Relaxed surfaces of Te3SnCa2 (P-3m1)

Miller indices refer to the conventional cell with roughly a = 4.4 Å, c = 21.8 Å. A slab's termination, or an adsorbate's site, needn't be the most stable one. Unless it was free, the lattice is the bulk crystal's, which may come from another functional.

A (0001) slab (8 Ca, 4 Sn and 12 Te atoms), relaxed in r2SCAN+rVV10 with the first 14 atoms held:
24
Lattice="4.4884 0 0 0 7.7741 0 0 0 37.0859" pbc="T T F"
Te 2.244 1.296 13.029
Te 0 5.183 13.029
Ca 0 0 14.877
Ca 2.244 3.887 14.877
Te 0 2.591 16.704
Te 2.244 6.478 16.704
Ca 2.244 1.296 18.537
Ca 0 5.183 18.537
Te 0 0 20.368
Te 2.244 3.887 20.368
Ca 0 2.591 22.2
Ca 2.244 6.478 22.2
Te 2.244 1.296 24.033
Te 0 5.183 24.033
Sn 2.244 1.369 7.892
Te 2.244 3.889 9.276
Te 0 7.754 9.312
Sn 0 2.673 10.953
Sn 2.244 6.57 11.377
Ca 0 0.014 25.823
Ca 2.244 3.865 25.908
Te 0 2.57 27.689
Te 2.244 6.456 27.769
Sn 0 4.985 29.14

A (01-14) slab (16 Ca, 8 Sn and 24 Te atoms), relaxed in r2SCAN+rVV10 with the first 24 atoms held:
48
Lattice="4.4884 0 0 0 26.9936 0 0 0 24.581" pbc="T T F"
Te 0 0 10.702
Sn 2.244 2.239 10.709
Te 0 4.511 10.693
Ca 2.244 6.769 10.687
Te 0 9.009 10.694
Ca 2.244 11.253 10.698
Te 0 13.497 10.702
Ca 2.244 15.741 10.706
Te 0 17.985 10.71
Ca 2.244 20.225 10.716
Te 0 22.482 10.711
Sn 2.244 24.755 10.694
Sn 0 0 13.872
Te 2.244 2.239 13.879
Sn 0 4.478 13.887
Te 2.244 6.75 13.87
Ca 0 9.008 13.865
Te 2.244 11.248 13.871
Ca 0 13.492 13.875
Te 2.244 15.736 13.879
Ca 0 17.98 13.883
Te 2.244 20.224 13.887
Ca 0 22.464 13.894
Te 2.244 24.721 13.888
Te 2.244 6.79 7.455
Te 2.244 11.259 7.46
Te 2.244 15.731 7.464
Te 2.244 2.317 7.634
Ca 0 4.561 7.631
Ca 0 9.023 7.606
Ca 0 13.494 7.619
Ca 0 17.954 7.641
Te 2.244 20.205 7.562
Te 2.244 24.749 7.63
Sn 0 22.464 7.716
Sn 0 26.963 7.715
Sn 2.244 2.269 16.866
Sn 2.244 6.768 16.865
Ca 2.244 11.278 16.939
Te 0 26.915 16.947
Te 0 4.483 16.951
Te 0 9.027 17.019
Ca 2.244 15.738 16.962
Ca 2.244 20.21 16.975
Ca 2.244 24.672 16.95
Te 0 13.502 17.117
Te 0 17.974 17.121
Te 0 22.442 17.126

A (0001) slab (4 Ca, 2 Sn and 6 Te atoms), relaxed in r2SCAN+rVV10 with the first 6 atoms held:
12
Lattice="4.4884 0 0 -2.2442 3.8871 0 0 0 35.2604" pbc="T T F"
Ca 0 0 13.051
Te 0 2.591 14.879
Ca 2.244 1.296 16.711
Te 0 0 18.543
Ca 0 2.591 20.375
Te 2.244 1.296 22.207
Te 0 0 7.741
Sn 0 2.591 9.234
Te 2.244 1.296 11.231
Ca 0 0 23.985
Te 0 2.591 25.918
Sn 2.244 1.296 27.365

A (0001) slab (4 Ca, 2 Sn and 6 Te atoms), relaxed in r2SCAN+rVV10 with the first 6 atoms held:
12
Lattice="4.4884 0 0 -2.2442 3.8871 0 0 0 35.2604" pbc="T T F"
Ca 0 0 13.051
Te 0 2.591 14.879
Ca 2.244 1.296 16.711
Te 0 0 18.543
Ca 0 2.591 20.375
Te 2.244 1.296 22.207
Te 0 0 7.685
Sn 0 2.591 9.217
Te 2.244 1.296 11.24
Ca 0 0 23.982
Te 0 2.591 25.902
Sn 2.244 1.296 27.448

A (01-13) slab (24 Ca, 12 Sn and 36 Te atoms), relaxed in r2SCAN+rVV10 with the first 26 atoms held:
72
Lattice="8.9768 0 0 -2.2442 24.9577 0 0 0 25.33" pbc="T T F"
Sn 2.244 20.922 10.947
Sn 6.733 20.922 10.947
Te 0 23.142 11.239
Te 4.488 23.142 11.239
Sn 0 0.403 11.532
Sn 4.488 0.403 11.532
Te 2.244 2.66 11.805
Te 6.733 2.66 11.805
Ca 0 4.899 12.087
Ca 4.488 4.899 12.087
Te 2.244 7.12 12.378
Te 6.733 7.12 12.378
Ca 0 9.346 12.668
Ca 4.488 9.346 12.668
Te 2.244 11.571 12.958
Te 6.733 11.571 12.958
Ca 0 13.796 13.247
Ca 4.488 13.796 13.247
Te 2.244 16.021 13.537
Te 6.733 16.021 13.537
Ca 0 18.242 13.828
Ca 4.488 18.242 13.828
Te 2.244 20.482 14.11
Te 6.733 20.482 14.11
Sn 0 22.738 14.383
Sn 4.488 22.738 14.383
Sn 0 19.52 7.724
Te 2.233 21.362 7.904
Te 6.775 21.365 7.898
Sn 0.013 23.4 8.236
Sn 4.435 23.8 8.318
Te 4.533 0.971 8.358
Te -0.021 0.959 8.53
Ca 2.258 3.152 8.74
Ca 6.734 3.163 8.736
Te 0.013 5.363 8.869
Te 4.485 5.368 8.877
Ca 2.248 7.56 9.329
Ca 6.734 7.553 9.328
Te 0 9.779 9.452
Te 4.491 9.784 9.454
Ca 2.233 11.966 9.898
Ca 6.745 11.967 9.899
Te -0.001 14.225 10.029
Te 4.489 14.178 10.018
Ca 2.3 16.366 10.473
Ca 6.675 16.367 10.473
Te 0.001 18.614 10.619
Te 4.486 18.646 10.674
Te 4.495 0.027 14.611
Sn 2.317 2.329 14.809
Sn 6.658 2.315 14.8
Te 6.73 24.932 14.771
Te 0.007 4.525 15.227
Te 4.487 4.529 15.232
Ca 2.223 6.77 15.43
Ca 6.757 6.768 15.43
Te 4.49 8.931 15.884
Te 0.001 8.952 15.886
Ca 2.249 11.179 16.018
Ca 6.73 11.178 16.018
Te -0.002 13.36 16.46
Te 4.491 13.363 16.453
Ca 2.244 15.591 16.596
Ca 6.733 15.602 16.597
Te 0.009 17.772 17.028
Te 4.478 17.766 17.054
Ca 2.245 19.988 17.131
Ca 6.73 20.007 17.134
Te 4.513 22.205 17.434
Te -0.029 22.202 17.452
Sn 6.736 24.066 17.651

A (01-12) slab (12 Ca, 6 Sn and 18 Te atoms), relaxed in r2SCAN+rVV10:
36
Lattice="4.4884 0 0 0 23.3953 0 0 0 27.2508" pbc="T T F"
Te 0 4.641 7.375
Ca 2.244 6.617 8.132
Te 0 8.857 8.655
Ca 2.244 10.885 9.424
Sn 0 22.75 9.619
Te 0 13.068 9.917
Te 2.244 1.251 9.981
Sn 0 3.795 10.049
Ca 2.244 15.134 10.658
Te 2.244 5.66 11.141
Te 0 17.328 11.115
Ca 0 7.853 11.642
Ca 2.244 19.368 11.876
Te 2.244 9.967 12.405
Te 0 21.609 12.388
Sn 2.244 0.599 13.031
Ca 0 12.134 13.003
Te 0 2.583 13.625
Te 2.244 14.281 13.625
Sn 2.244 4.568 14.219
Ca 0 16.428 14.248
Te 2.244 18.595 14.846
Te 0 6.953 14.863
Ca 2.244 9.194 15.375
Ca 0 20.709 15.609
Te 0 11.234 16.136
Te 2.244 22.902 16.11
Ca 2.244 13.428 16.592
Sn 0 1.371 17.202
Te 2.244 3.916 17.269
Te 0 15.494 17.333
Sn 0 5.811 17.632
Ca 2.244 17.677 17.827
Te 0 19.705 18.596
Ca 2.244 21.945 19.119
Te 0 0.526 19.876
